Relaxed structures: F-43m ZnTe(110) on C2/c Bi2Ti4O11(201)

5 cells of ZnTe(110) on 2 of Bi2Ti4O11(201), with [1-12] along [010]; the film is strained by +2.6% and −3.9% in the plane and +0.8% along its normal. The learned potential PET-MAD placed the film on the substrate, for up to three pairs of terminations. DFT then relaxed up to 6 Å on each side of the interface, with the rest of the substrate held and the rest of the film rigid, and the same atoms of each slab alone.

The interface (24 Bi, 132 O, 45 Te, 48 Ti and 45 Zn atoms), relaxed in r2SCAN+rVV10:
294
Lattice="-7.6026 0 0 -1.9007 -16.9789 0 0 0 51.84" pbc="T T F"
O -8.465 -8.217 6.818
O -4.663 -8.217 6.818
O -8.671 -11.521 7.161
O -4.87 -11.521 7.161
O -6.553 -14.248 7.379
O -2.752 -14.248 7.379
Bi -7.076 -10.184 7.607
Bi -3.274 -10.184 7.607
O -8.531 -16.387 7.712
O -4.73 -16.387 7.712
O -4.73 -1.059 7.91
O -0.929 -1.059 7.91
Ti -6.656 -15.933 7.98
Ti -2.854 -15.933 7.98
O -6.644 -3.213 8.049
O -2.843 -3.213 8.049
Ti -4.752 -7.413 8.311
Ti -0.951 -7.413 8.311
O -4.738 -5.294 8.258
O -0.937 -5.294 8.258
Ti -6.63 -1.369 8.293
Ti -2.829 -1.369 8.293
O -6.639 -6.95 8.465
O -2.838 -6.95 8.465
Bi -8.87 -13.041 8.587
Bi -5.069 -13.041 8.587
Ti -6.629 -4.982 8.56
Ti -2.828 -4.982 8.56
O -8.439 -9.242 9.105
O -4.637 -9.242 9.105
O -6.708 -11.75 9.277
O -2.906 -11.75 9.277
O -6.641 -15.544 9.725
O -2.839 -15.544 9.725
O -6.639 -1.223 10.068
O -2.838 -1.223 10.068
O -6.627 -4.781 10.414
O -2.826 -4.781 10.414
O -4.765 -7.247 10.629
O -0.964 -7.247 10.629
Ti -8.472 -9.194 11.007
Ti -4.671 -9.194 11.007
O -6.613 -9.494 11.105
O -2.812 -9.494 11.105
Bi -4.615 -3.372 11.126
Bi -0.813 -3.372 11.126
O -8.532 -11.182 11.233
O -4.731 -11.182 11.233
Ti -6.64 -11.493 11.434
Ti -2.839 -11.493 11.434
Ti -6.653 -15.192 11.511
Ti -2.851 -15.192 11.511
O -6.573 -13.409 11.467
O -2.772 -13.409 11.467
O -8.546 -15.587 11.739
O -4.745 -15.587 11.739
Ti -6.61 -0.551 11.849
Ti -2.808 -0.551 11.849
Bi -6.268 -6.493 11.934
Bi -2.467 -6.493 11.934
O -4.739 -0.351 11.892
O -0.938 -0.351 11.892
O -6.7 -2.516 12.271
O -2.899 -2.516 12.271
O -4.722 -4.99 12.48
O -0.921 -4.99 12.48
O -8.556 -8.634 12.854
O -4.754 -8.634 12.854
O -6.65 -11.384 13.266
O -2.848 -11.384 13.266
O -6.682 -15.028 13.641
O -2.881 -15.028 13.641
O -6.604 -0.523 13.85
O -2.803 -0.523 13.85
Bi -8.809 -13.674 14.186
Bi -5.007 -13.674 14.186
O -4.765 -2.754 14.266
O -0.963 -2.754 14.266
Ti -6.682 -2.462 14.284
Ti -2.881 -2.462 14.284
O -6.66 -4.454 14.422
O -2.859 -4.454 14.422
Ti -4.751 -8.485 14.66
Ti -0.95 -8.485 14.66
O -4.84 -6.636 14.664
O -1.038 -6.636 14.664
Ti -4.751 -4.786 14.667
Ti -0.95 -4.786 14.667
O -6.66 -8.817 14.906
O -2.859 -8.817 14.906
Ti -6.682 -10.809 15.044
Ti -2.881 -10.809 15.044
Bi -6.908 -16.576 15.142
Bi -3.107 -16.576 15.142
O -8.566 -10.517 15.062
O -4.765 -10.517 15.062
O -6.604 -12.748 15.478
O -2.803 -12.748 15.478
O -8.582 -15.222 15.687
O -4.781 -15.222 15.687
O -6.65 -1.887 16.061
O -2.848 -1.887 16.061
O -4.754 -4.637 16.473
O -0.953 -4.637 16.473
O -8.524 -8.281 16.848
O -4.722 -8.281 16.848
O -6.7 -10.755 17.057
O -2.899 -10.755 17.057
Bi -6.397 -6.926 17.393
Bi -2.595 -6.926 17.393
O -8.54 -12.986 17.473
O -4.739 -12.986 17.473
Ti -6.622 -12.694 17.491
Ti -2.821 -12.694 17.491
O -6.644 -14.686 17.629
O -2.843 -14.686 17.629
O -8.465 -16.867 17.871
O -4.663 -16.867 17.871
Ti -8.553 -15.018 17.875
Ti -4.752 -15.018 17.875
Ti -6.653 -1.738 17.868
Ti -2.851 -1.738 17.868
O -4.744 -2.07 18.113
O -0.942 -2.07 18.113
Bi -8.297 -9.829 18.349
Bi -4.496 -9.829 18.349
Ti -4.722 -4.062 18.251
Ti -0.92 -4.062 18.251
O -6.639 -3.77 18.269
O -2.838 -3.77 18.269
O -4.8 -6.001 18.685
O -0.998 -6.001 18.685
O -6.623 -8.475 18.894
O -2.821 -8.475 18.894
O -6.655 -12.119 19.269
O -2.854 -12.119 19.269
O -8.55 -14.869 19.68
O -4.749 -14.869 19.68
O -6.682 -1.534 20.055
O -2.881 -1.534 20.055
O -4.753 -3.968 20.26
O -0.968 -3.978 20.27
O -6.657 -6.161 20.579
Bi -5.111 -0.103 20.601
Bi -1.33 -0.09 20.578
O -2.851 -6.183 20.683
Ti -4.779 -6.024 20.657
Ti -0.972 -6.009 20.686
O -4.733 -7.952 20.773
O -0.952 -7.957 20.78
Ti -6.649 -8.258 21.008
Ti -2.842 -8.303 21.039
Ti -6.717 -11.997 21.057
Ti -2.861 -11.985 21.069
O -2.904 -10.119 21.066
O -6.634 -10.094 21.164
O -8.594 -12.347 21.252
Bi -6.697 -3.237 21.338
Bi -2.906 -3.233 21.352
Ti -8.624 -14.323 21.502
Ti -4.805 -14.31 21.485
O -6.679 -13.99 21.547
O -2.884 -14.005 21.508
O -4.787 -12.271 21.454
O -4.745 -16.247 21.921
O -8.51 -16.263 21.955
O -4.793 -1.728 22.122
O -0.99 -1.737 22.071
O -4.767 -5.281 22.435
O -0.894 -5.298 22.477
O -6.595 -7.791 22.772
O -2.808 -8.143 22.898
O -6.919 -11.692 23.198
O -2.732 -11.689 23.375
O -8.602 -14.29 23.524
O -4.729 -14.274 23.483
Bi -5.08 -10.448 23.511
Ti -0.956 -1.555 23.895
O -2.848 -16.52 23.99
Ti -4.768 -1.565 23.969
O -6.661 -16.499 24.081
Ti -8.574 -16.119 24.108
Ti -4.752 -16.132 24.132
Bi -8.661 -10.364 24.099
Ti -4.731 -5.171 24.189
O -6.659 -1.202 24.201
O -2.844 -1.175 24.18
Ti -0.887 -5.16 24.25
O -4.719 -3.306 24.418
O -0.942 -3.279 24.415
Ti -6.605 -7.549 24.549
Ti -2.811 -7.48 24.559
O -6.595 -5.456 24.632
O -2.814 -5.485 24.563
Bi -6.762 -13.287 24.664
O -4.704 -7.101 24.748
Bi -3.169 -13.247 24.783
O -6.536 -9.415 24.78
O -0.871 -7.127 24.752
O -4.97 -11.985 24.967
O -8.267 -11.876 25.575
O -2.728 -8.993 25.58
O -4.7 -15.428 25.774
O -8.664 -15.653 25.89
Zn -3.463 -9.124 27.377
Te -3.793 -1.55 27.379
Zn -5.384 -15.966 27.47
Zn -8.445 -12.178 27.521
Te -5.929 -8.135 27.544
Te -0.976 -4.852 27.475
Te -7.919 -14.887 27.584
Te -3.346 -11.708 27.658
Zn -1.471 -2.422 28.033
Zn -6.282 -5.714 28.191
Te -2.118 -8.268 29.587
Zn -1.804 -15.742 29.682
Te -4.329 -15.03 29.685
Te -7.016 -11.603 29.656
Zn -7.164 -8.962 29.672
Zn -2.15 -5.677 29.671
Zn -4.838 -2.122 29.678
Te -7.397 -1.364 29.695
Zn -4.505 -12.43 29.82
Te -4.637 -4.722 29.848
Te -8.126 -14.978 31.848
Zn -8.278 -12.363 31.844
Zn -3.326 -8.962 31.82
Zn -5.592 -15.791 31.867
Te -3.206 -11.581 31.908
Te -5.884 -8.217 31.862
Zn -6.007 -5.615 31.907
Te -0.927 -4.81 31.855
Zn -1.054 -2.197 31.872
Te -3.589 -1.398 31.878
Zn -1.813 -15.782 34.032
Te -4.349 -14.99 34.033
Zn -4.474 -12.386 34.032
Te -7.01 -11.594 34.033
Zn -7.135 -8.991 34.032
Te -2.068 -8.199 34.033
Zn -2.193 -5.595 34.032
Te -4.729 -4.803 34.033
Zn -4.854 -2.199 34.032
Te -7.39 -1.407 34.033
Zn -5.614 -15.782 36.202
Te -8.15 -14.99 36.202
Zn -8.275 -12.386 36.202
Te -3.208 -11.594 36.202
Zn -3.333 -8.991 36.202
Te -5.869 -8.199 36.202
Zn -5.994 -5.595 36.202
Te -0.928 -4.803 36.202
Zn -1.053 -2.199 36.202
Te -3.589 -1.407 36.202
Zn -1.813 -15.782 38.371
Te -4.349 -14.99 38.371
Zn -4.474 -12.386 38.371
Te -7.01 -11.594 38.371
Zn -7.135 -8.991 38.371
Te -2.068 -8.199 38.371
Zn -2.193 -5.595 38.371
Te -4.729 -4.803 38.371
Zn -4.854 -2.199 38.371
Te -7.39 -1.407 38.371
Zn -5.632 -15.782 40.507
Zn -8.293 -12.386 40.507
Zn -3.351 -8.99 40.507
Zn -6.012 -5.594 40.507
Zn -1.07 -2.199 40.507
Te -8.168 -14.993 40.553
Te -3.226 -11.597 40.553
Te -5.887 -8.202 40.553
Te -0.945 -4.806 40.553
Te -3.606 -1.41 40.553
Te -4.353 -14.981 42.665
Te -7.014 -11.585 42.665
Te -2.072 -8.189 42.665
Te -4.733 -4.793 42.665
Te -7.394 -1.398 42.665
Zn -1.804 -15.768 42.78
Zn -4.465 -12.372 42.78
Zn -7.126 -8.976 42.78
Zn -2.184 -5.58 42.78
Zn -4.845 -2.185 42.78
Zn -6.021 -16.029 44.33
Zn -8.681 -12.633 44.33
Zn -3.74 -9.237 44.33
Zn -6.401 -5.841 44.33
Zn -1.459 -2.446 44.33
Te -8.304 -15.072 45.061
Te -3.363 -11.677 45.061
Te -6.024 -8.281 45.061
Te -1.082 -4.885 45.061
Te -3.743 -1.489 45.061

The strained slab of F-43m ZnTe(110) alone (45 Te and 45 Zn atoms), relaxed in r2SCAN+rVV10:
90
Lattice="-7.6026 0 0 -1.9007 -16.9789 0 0 0 32" pbc="T T F"
Te -8.281 -15.067 7.14
Te -3.34 -11.671 7.139
Te -5.999 -8.275 7.14
Te -1.059 -4.878 7.139
Te -3.72 -1.484 7.138
Zn -6.002 -16.025 7.87
Zn -8.662 -12.63 7.87
Zn -3.72 -9.234 7.87
Zn -6.381 -5.837 7.869
Zn -1.439 -2.441 7.868
Zn -1.786 -15.756 9.422
Zn -4.447 -12.361 9.422
Zn -7.107 -8.965 9.422
Zn -2.166 -5.569 9.421
Zn -4.826 -2.173 9.421
Te -4.338 -14.971 9.537
Te -6.998 -11.576 9.538
Te -2.056 -8.179 9.538
Te -4.717 -4.783 9.537
Te -7.378 -1.387 9.537
Te -8.154 -14.982 11.65
Te -0.932 -4.794 11.65
Zn -5.617 -15.77 11.696
Zn -8.279 -12.375 11.697
Te -3.213 -11.586 11.651
Zn -3.336 -8.979 11.697
Te -5.873 -8.19 11.651
Zn -5.997 -5.583 11.697
Zn -1.055 -2.187 11.696
Te -3.593 -1.399 11.651
Zn -1.801 -15.766 13.833
Te -4.337 -14.975 13.834
Zn -4.462 -12.371 13.833
Te -6.998 -11.579 13.834
Zn -7.122 -8.975 13.833
Te -2.056 -8.183 13.834
Zn -2.181 -5.579 13.833
Te -4.717 -4.787 13.834
Zn -4.842 -2.183 13.833
Te -7.378 -1.391 13.834
Zn -5.602 -15.766 16.003
Te -8.138 -14.975 16.003
Zn -8.263 -12.371 16.003
Te -3.196 -11.579 16.003
Zn -3.321 -8.975 16.003
Te -5.857 -8.183 16.003
Zn -5.982 -5.579 16.003
Te -0.915 -4.787 16.003
Zn -1.04 -2.183 16.003
Te -3.576 -1.391 16.003
Zn -1.801 -15.766 18.172
Te -4.337 -14.975 18.172
Zn -4.462 -12.371 18.172
Te -6.998 -11.579 18.172
Zn -7.122 -8.975 18.172
Te -2.056 -8.183 18.172
Zn -2.181 -5.579 18.172
Te -4.717 -4.787 18.172
Zn -4.842 -2.183 18.172
Te -7.378 -1.391 18.172
Zn -5.62 -15.766 20.308
Zn -8.281 -12.37 20.308
Zn -3.339 -8.974 20.308
Zn -6 -5.579 20.308
Zn -1.058 -2.183 20.308
Te -8.156 -14.977 20.354
Te -3.214 -11.582 20.354
Te -5.875 -8.186 20.354
Te -0.933 -4.79 20.354
Te -3.594 -1.394 20.354
Te -4.341 -14.965 22.466
Te -7.002 -11.569 22.466
Te -2.06 -8.174 22.466
Te -4.721 -4.778 22.466
Te -7.382 -1.382 22.466
Zn -1.792 -15.752 22.581
Zn -4.453 -12.356 22.581
Zn -7.114 -8.961 22.581
Zn -2.172 -5.565 22.581
Zn -4.833 -2.169 22.581
Zn -6.008 -16.013 24.131
Zn -8.669 -12.617 24.131
Zn -3.728 -9.221 24.131
Zn -6.388 -5.825 24.131
Zn -1.447 -2.43 24.131
Te -8.292 -15.057 24.862
Te -3.35 -11.661 24.862
Te -6.011 -8.265 24.862
Te -1.07 -4.869 24.862
Te -3.731 -1.474 24.862
